Relaxed surfaces of ScOBr (Pmmn)

Miller indices refer to the conventional cell with roughly a = 3.6 Å, b = 4.0 Å, c = 8.7 Å. A slab's termination, or an adsorbate's site, needn't be the most stable one. Unless it was free, the lattice is the bulk crystal's, which may come from another functional.

A (001) slab (4 Br, 4 O and 4 Sc atoms), relaxed in r2SCAN+D4:
12
Lattice="3.5486 0 0 0 3.939 0 0 0 29.4348" pbc="T T F"
Br 2.661 0.985 7.45
Sc 0.887 0.985 9.425
O 0.887 2.954 10.072
O 2.661 0.985 10.622
Sc 2.661 2.954 11.268
Br 0.887 2.954 13.243
Br 2.661 0.985 16.191
Sc 0.887 0.985 18.166
O 0.887 2.954 18.813
O 2.661 0.985 19.363
Sc 2.661 2.954 20.01
Br 0.887 2.954 21.985
